Relaxed crystal structures

BiCuSe2 (Fd-3m), relaxed in r2SCAN+rVV10:
{"group": "Fd-3m", "origin": 2, "cell": {"a": 11.214}, "sites": [["Cu", "16c", 0, 0, 0], ["Bi", "16d", 0.5, 0.5, 0.5], ["Se", "32e", 0.2375, 0.2375, 0.2375]]}
